Relaxed structures from a DFT study of one CO molecule in hydrogenated amorphous silicon carbide (SiC:H) with 42% H (modelled as Si40C44H60)

They can include metastable forms, forms that only their symmetry keeps from distorting, and reference structures, such as a clean host or a free molecule. Many lattices were held, and may come from another functional. Learned potentials proposed many of the starting structures, and made any amorphous part.

A cell of the film with one added CO (45 C, 60 H, 1 O and 40 Si atoms), relaxed in r2SCAN+rVV10:
146
Lattice="11.3069 0.6532 0.2007 0.643 11.8084 0.0345 0.1989 0.0314 11.1319" pbc="T T T"
H 2.989 6.838 0.116
C 1.884 6.872 0.097
Si 8.93 5.264 0.34
C 3.991 2.866 0.397
H 11.112 6.178 0.531
H 3.034 10.391 0.522
C 10.317 12.188 0.544
H 3.59 1.873 0.604
Si 9.089 2.154 0.794
C 7.167 2.28 0.767
H 1.557 6.118 0.808
Si 5.677 5.457 0.929
H 5.404 6.927 0.923
Si 1.434 8.528 0.919
C 10.836 9.287 1.062
Si 6.553 0.589 1.224
C 10.312 6.1 1.276
H 1.528 4.326 1.411
C 7.432 5.134 1.601
H 5.518 10.219 1.647
H 5.204 0.718 1.795
Si 3.952 4.068 1.813
C 8.172 8.255 1.847
Si 10.053 7.833 2.033
Si 10.053 10.953 1.992
H 10.696 5.455 2.073
H 3.015 1.102 2.18
Si 7.503 3.363 2.28
C 2.17 4.444 2.287
C 9.301 2.83 2.52
C 8.212 11.428 2.527
H 10.092 3.576 2.604
C 2.124 8.525 2.648
H 2.023 5.429 2.73
Si 7.562 6.646 2.669
C 5.614 9.983 2.717
H 2.755 7.648 2.84
H 2.736 9.42 2.815
H 5.012 9.081 2.851
H 1.857 3.695 3.024
Si 7.49 9.742 3.004
C 3.449 1.14 3.182
H 9.397 2.11 3.334
H 0.446 6.248 3.261
Si 4.627 2.637 3.449
H 5.34 5.868 3.486
C 6.536 2.511 3.587
H 8.688 6.423 3.623
H 5.43 7.612 3.623
C 6.015 6.704 3.717
C 10.881 10.712 3.736
C 10.981 7.625 3.77
Si 0.674 8.571 3.796
Si 4.856 11.341 3.809
H 2.605 1.324 3.87
H 11.508 11.59 3.982
Si 7.096 0.762 4.053
H 8.094 4.883 4.548
H 3.77 10.669 4.577
H 3.257 5.548 4.71
C 8.045 9.659 4.904
H 0.921 4.194 4.978
C 6.151 11.944 4.977
H 9.296 1.328 5.161
C 4.511 3.206 5.217
Si 6.411 3.361 5.248
H 1.166 8.743 5.184
Si 9.644 10.704 5.212
O 3.746 8.057 5.272
C 8.463 0.641 5.351
C 7.496 4.847 5.473
Si 6.624 6.491 5.456
Si 10.406 7.177 5.608
H 1.493 2.73 5.74
Si 3.248 4.456 5.723
Si 8.294 8.04 5.836
C 1.479 3.823 5.85
C 3.353 8.952 5.864
Si 6.73 10.533 6.033
Si 4.886 1.532 6.064
H 9.493 3.337 6.138
H 2.613 0.738 6.264
H 11.507 7.879 6.32
H 5.667 9.533 6.322
H 5.527 6.541 6.452
C 6.541 2.152 6.635
Si 8.823 4.524 6.752
C 3.392 0.95 7.01
H 3.614 5.114 7.003
H 10.928 9.507 7.008
C 10.221 10.34 6.993
H 0.787 11.73 7.014
Si 7.787 0.867 7.103
C 10.177 5.816 7.073
H 11.107 2.519 7.293
Si 0.427 4.172 7.387
H 2.624 7.906 7.601
H 4.186 11.828 7.593
H 2.988 1.7 7.699
C 8.356 8.154 7.708
C 7.436 11.168 7.683
H 5.452 4.287 7.816
Si 11.066 11.661 8.013
Si 6.414 3.184 8.066
Si 8.749 9.87 8.127
C 11.103 3.159 8.178
H 7.381 7.925 8.151
H 6.532 6.272 8.316
H 11.54 8.396 8.254
C 8.061 4.013 8.38
H 3.236 10.555 8.546
Si 9.658 7.018 8.553
C 9.016 1.007 8.68
H 0.547 2.068 8.653
H 2.505 4.317 8.722
C 2.754 7.859 8.688
C 1.522 4.796 8.848
H 3.814 7.623 8.869
H 4.607 2.171 9.038
Si 9.454 2.921 9.055
C 5.671 1.986 9.249
C 11.217 7.887 9.178
Si 6.489 11.935 9.215
Si 7.296 5.482 9.304
Si 2.379 9.617 9.295
H 5.149 11.303 9.331
Si 1.595 6.585 9.428
C 11.888 10.789 9.43
H 1.065 4.29 9.719
H 5.019 4.905 9.868
C 9.138 9.784 9.967
C 8.621 6.543 10.127
Si 10.864 9.377 10.236
H 0.896 0.77 10.305
Si 9.188 11.652 10.306
C 5.977 4.746 10.386
H 3.619 3.297 10.675
H 6.715 8.556 10.679
Si 0.921 11.26 10.673
Si 5.935 2.892 10.824
C 9.802 3.577 10.809
C 7.375 11.582 10.79
H 10.897 3.684 10.886
Si 8.166 8.34 10.957
H 7.186 10.527 10.99
C 2.327 10.059 11.156

A cell of the film with one added CO (45 C, 60 H, 1 O and 40 Si atoms), relaxed in r2SCAN+rVV10:
146
Lattice="11.3069 0.6532 0.2007 0.643 11.8084 0.0345 0.1989 0.0314 11.1319" pbc="T T T"
Si 8.969 5.22 0.362
C 4.057 2.938 0.499
H 3.001 10.335 0.531
H 11.165 6.139 0.576
C 10.277 12.112 0.576
H 1.648 6.071 0.701
H 3.658 1.981 0.82
Si 9.097 2.098 0.813
C 7.184 2.242 0.791
Si 5.744 5.458 0.95
H 5.501 6.932 0.932
Si 1.438 8.481 0.897
C 10.843 9.225 1.069
Si 6.558 0.55 1.242
C 10.35 6.053 1.304
H 1.609 4.379 1.488
C 7.479 5.099 1.636
H 5.532 10.227 1.663
H 5.214 0.693 1.819
Si 4.032 4.139 1.9
C 8.188 8.213 1.867
Si 10.046 10.886 2.021
H 10.718 5.405 2.106
Si 10.074 7.785 2.057
H 3.027 1.05 2.213
Si 7.528 3.321 2.307
C 2.254 4.551 2.354
C 9.324 2.772 2.538
H 10.12 3.513 2.62
C 2.148 8.493 2.618
C 8.212 11.382 2.552
H 2.112 5.564 2.728
Si 7.578 6.618 2.703
C 5.614 9.954 2.726
H 2.812 7.639 2.809
H 5.005 9.053 2.82
H 2.736 9.405 2.774
Si 7.488 9.7 3.023
H 1.935 3.855 3.138
C 3.461 1.108 3.216
H 0.457 6.187 3.288
H 9.417 2.052 3.352
Si 4.647 2.613 3.48
H 5.343 5.853 3.507
C 6.556 2.473 3.614
H 8.693 6.412 3.675
C 6.018 6.686 3.745
H 5.434 7.6 3.657
C 11.011 7.584 3.792
Si 0.733 8.519 3.815
C 10.904 10.646 3.762
Si 4.853 11.29 3.849
H 2.614 1.31 3.895
H 11.51 11.542 3.995
Si 7.104 0.716 4.071
H 8.085 4.869 4.578
H 3.792 10.579 4.632
H 3.327 5.587 4.855
C 8.046 9.613 4.921
H 0.965 4.241 4.99
C 6.163 11.905 4.997
H 9.315 1.277 5.159
C 4.533 3.177 5.246
H 1.312 8.667 5.179
Si 9.651 10.652 5.225
Si 6.427 3.324 5.275
C 8.481 0.594 5.357
C 7.492 4.821 5.506
Si 6.614 6.465 5.488
Si 10.413 7.144 5.62
H 1.492 2.729 5.69
Si 3.284 4.421 5.792
C 1.5 3.816 5.851
Si 8.297 7.996 5.852
Si 6.729 10.486 6.048
Si 4.906 1.495 6.077
H 9.493 3.302 6.135
H 2.658 0.662 6.209
H 11.497 7.86 6.34
H 5.635 9.497 6.312
H 5.495 6.539 6.462
C 6.559 2.11 6.66
Si 8.836 4.487 6.765
C 3.383 0.95 6.983
H 10.951 9.475 7.011
C 10.23 10.294 7.001
H 0.794 11.683 7.046
Si 7.809 0.824 7.109
H 3.64 4.989 7.114
C 10.19 5.776 7.077
H 11.118 2.482 7.288
Si 0.439 4.135 7.387
H 2.659 7.97 7.49
H 2.933 1.758 7.562
C 8.366 8.107 7.723
C 7.464 11.124 7.685
H 4.148 11.886 7.66
H 5.495 4.25 7.849
Si 11.06 11.616 8.028
Si 6.452 3.142 8.094
Si 8.763 9.821 8.138
C 11.125 3.117 8.177
H 7.393 7.883 8.17
H 11.511 8.389 8.248
H 6.572 6.225 8.321
C 8.095 3.97 8.4
H 3.174 10.567 8.51
H 0.581 2.026 8.636
Si 9.674 6.972 8.56
C 2.764 7.874 8.583
C 9.022 0.963 8.7
H 2.478 4.239 8.777
C 1.521 4.775 8.843
H 3.824 7.649 8.776
H 4.646 2.171 9.028
Si 9.484 2.874 9.071
C 11.225 7.849 9.165
H 5.213 11.204 9.233
Si 6.527 11.896 9.21
C 5.693 1.957 9.285
Si 7.331 5.441 9.318
Si 2.356 9.6 9.271
Si 1.63 6.582 9.353
C 11.859 10.726 9.437
H 1.01 4.342 9.724
O 2.714 1.221 9.857
H 5.054 4.892 9.902
C 9.134 9.731 9.982
C 8.652 6.497 10.146
Si 10.858 9.314 10.244
H 0.64 0.741 10.285
Si 9.179 11.592 10.329
C 6.015 4.729 10.412
C 3.266 0.567 10.614
H 6.727 8.498 10.695
Si 0.846 11.194 10.682
H 3.635 3.315 10.791
C 9.829 3.521 10.83
C 7.365 11.534 10.808
Si 5.961 2.88 10.861
H 10.925 3.62 10.911
Si 8.178 8.291 10.975
H 7.171 10.48 11.007
C 2.303 10.031 11.137
C 2.135 6.9 11.152
H 3.241 6.908 11.162

A cell of the film with one added CO (45 C, 60 H, 1 O and 40 Si atoms), relaxed in r2SCAN+rVV10:
146
Lattice="11.3069 0.6532 0.2007 0.643 11.8084 0.0345 0.1989 0.0314 11.1319" pbc="T T T"
C 3.994 2.888 0.434
Si 8.955 5.278 0.387
H 3.048 10.402 0.429
H 3.594 1.894 0.645
H 1.637 6.118 0.638
H 11.151 6.181 0.581
C 10.316 12.203 0.582
Si 9.093 2.17 0.833
C 7.172 2.298 0.808
Si 1.465 8.542 0.879
Si 5.701 5.472 0.99
H 5.422 6.938 1.001
C 10.863 9.296 1.082
Si 6.557 0.606 1.268
C 10.347 6.108 1.323
H 1.561 4.401 1.439
C 7.458 5.151 1.656
H 5.559 10.284 1.677
H 5.215 0.743 1.853
Si 3.968 4.083 1.854
C 8.242 8.265 1.933
Si 10.072 10.961 2.034
H 10.723 5.455 2.118
Si 10.111 7.842 2.09
H 3.009 1.071 2.22
Si 7.508 3.374 2.327
C 2.206 4.557 2.306
C 9.304 2.835 2.564
C 2.157 8.551 2.61
C 8.226 11.443 2.568
H 10.092 3.584 2.66
H 2.102 5.581 2.663
Si 7.59 6.663 2.732
C 5.634 9.996 2.736
H 2.815 7.694 2.81
H 5.033 9.088 2.809
H 2.756 9.458 2.762
Si 7.509 9.756 3.05
H 1.857 3.884 3.097
C 3.436 1.113 3.226
H 0.494 6.242 3.336
H 9.404 2.103 3.366
Si 4.611 2.626 3.48
H 5.347 5.906 3.516
C 6.526 2.523 3.626
H 8.7 6.421 3.703
H 5.432 7.654 3.655
C 6.017 6.743 3.757
C 11.039 7.639 3.819
Si 0.749 8.584 3.825
C 10.907 10.709 3.791
H 2.587 1.31 3.904
Si 4.845 11.311 3.867
H 11.512 11.603 4.034
Si 7.087 0.774 4.093
H 8.049 4.922 4.594
H 3.797 10.583 4.65
H 3.274 5.62 4.807
C 8.036 9.68 4.948
H 0.913 4.258 4.983
C 6.139 11.957 5.018
H 9.279 1.352 5.203
C 4.491 3.221 5.24
H 1.34 8.73 5.185
Si 9.638 10.716 5.25
Si 6.387 3.381 5.28
C 8.453 0.654 5.388
C 7.455 4.877 5.522
Si 6.6 6.531 5.505
Si 10.407 7.214 5.639
H 1.461 2.768 5.71
C 1.458 3.857 5.849
Si 3.238 4.472 5.766
Si 8.29 8.061 5.871
Si 4.871 1.553 6.096
Si 6.705 10.54 6.073
H 9.463 3.366 6.158
H 2.585 0.801 6.31
H 5.618 9.54 6.311
H 11.48 7.935 6.37
H 5.481 6.619 6.479
C 6.523 2.176 6.67
Si 8.803 4.555 6.78
C 3.373 0.998 7.049
H 10.92 9.547 7.048
C 10.194 10.363 7.031
Si 7.761 0.884 7.136
H 3.602 5.068 7.074
C 10.163 5.843 7.09
H 12.047 12.416 7.229
H 11.083 2.539 7.309
Si 0.406 4.191 7.388
H 2.193 8.075 7.383
H 4.158 11.877 7.635
H 2.99 1.757 7.74
C 8.348 8.168 7.743
C 7.411 11.183 7.725
H 5.453 4.324 7.855
Si 11.019 11.701 8.034
Si 6.414 3.218 8.099
C 11.088 3.181 8.193
H 7.371 7.938 8.175
Si 8.727 9.883 8.172
H 3.642 7.705 8.293
H 11.435 8.456 8.264
C 8.058 4.046 8.416
H 6.53 6.303 8.377
C 2.583 7.95 8.407
H 3.167 10.618 8.484
Si 9.642 7.033 8.584
C 8.984 1.037 8.715
H 0.541 2.092 8.659
H 2.466 4.331 8.745
C 1.494 4.839 8.829
H 4.616 2.208 9.081
Si 9.445 2.946 9.086
C 11.177 7.921 9.189
Si 2.311 9.661 9.214
C 5.682 2.026 9.288
Si 1.583 6.649 9.319
Si 6.479 11.978 9.254
Si 7.301 5.508 9.358
C 5.401 8.878 9.359
C 11.837 10.833 9.439
H 5.109 11.416 9.366
H 1.011 4.397 9.719
H 5.026 4.935 9.931
C 9.127 9.805 10.015
C 8.639 6.555 10.178
H 0.868 0.802 10.309
O 4.726 8.674 10.255
Si 10.855 9.4 10.262
Si 9.174 11.671 10.348
C 5.987 4.773 10.442
H 3.623 3.316 10.71
Si 0.907 11.287 10.679
C 9.809 3.588 10.844
C 7.355 11.6 10.83
Si 5.942 2.918 10.868
H 10.906 3.689 10.911
H 6.817 8.554 10.935
H 7.176 10.542 11.024
H 3.236 6.944 11.11
C 2.133 6.96 11.108
Si 8.251 8.347 11.057
C 2.321 10.078 11.096
